Relaxed crystal structures

Sr2CdWO6 (P21/c), relaxed in HSE06:
{"group": "P2_1/c", "cell": {"a": 5.728, "b": 5.857, "c": 9.952, "beta": 125.18}, "sites": [["Sr", "4e", 0.239, 0.0443, 0.7484], ["Cd", "2a", 0, 0, 0], ["W", "2d", 0.5, 0, 0.5], ["O", "4e", 0.1918, 0.1862, 0.4611], ["O", "4e", 0.2704, 0.7328, 0.4523], ["O", "4e", 0.3549, 0.0279, 0.2728]]}

HgWO4 (C2/c), relaxed in HSE06:
{"group": "C2/c", "cell": {"a": 11.279, "b": 6.216, "c": 5.165, "beta": 111.8}, "sites": [["Hg", "4c", 0.25, 0.25, 0], ["W", "4e", 0, 0.1823, 0.25], ["O", "8f", 0.0968, 0.0913, 0.027], ["O", "8f", 0.1136, 0.3548, 0.4683]]}

PbWO4 (P21/c), relaxed in HSE06:
{"group": "P2_1/c", "cell": {"a": 5.694, "b": 4.995, "c": 13.733, "beta": 108.61}, "sites": [["Pb", "4e", 0.1865, 0.1988, 0.1516], ["W", "4e", 0.3813, 0.2477, 0.4239], ["O", "4e", 0.0936, 0.1135, 0.3522], ["O", "4e", 0.2733, 0.5404, 0.4803], ["O", "4e", 0.3977, 0.0589, 0.5604], ["O", "4e", 0.4624, 0.1174, 0.8168]]}

Ba6Lu2W3O18 (R-3m), relaxed in HSE06:
{"group": "R-3m", "cell": {"a": 5.853, "c": 42.706}, "sites": [["Ba", "6c", 0, 0, 0.0878], ["Ba", "6c", 0, 0, 0.1874], ["Ba", "6c", 0, 0, 0.3637], ["Lu", "6c", 0, 0, 0.2755], ["W", "3a", 0, 0, 0], ["W", "6c", 0, 0, 0.4483], ["O", "18h", 0.1545, 0.8455, 0.4179], ["O", "18h", 0.1552, 0.8448, 0.9743], ["O", "18h", 0.1575, 0.8425, 0.5307]]}

Li2W2O7 (P-1), relaxed in HSE06:
{"group": "P-1", "cell": {"a": 5.07, "b": 7.024, "c": 8.4, "alpha": 69.98, "beta": 77.15, "gamma": 84.38}, "sites": [["Li", "2i", 0.1418, 0.5062, 0.2603], ["Li", "2i", 0.3133, 0.2382, 0.9081], ["W", "2i", 0.19, 0.9524, 0.3361], ["W", "2i", 0.3014, 0.7478, 0.8188], ["O", "2i", 0.0515, 0.1072, 0.1363], ["O", "2i", 0.09, 0.7146, 0.3636], ["O", "2i", 0.1832, 0.5218, 0.8182], ["O", "2i", 0.1786, 0.914, 0.574], ["O", "2i", 0.3537, 0.2527, 0.3015], ["O", "2i", 0.3535, 0.6895, 0.0297], ["O", "2i", 0.4592, 0.0611, 0.7652]]}
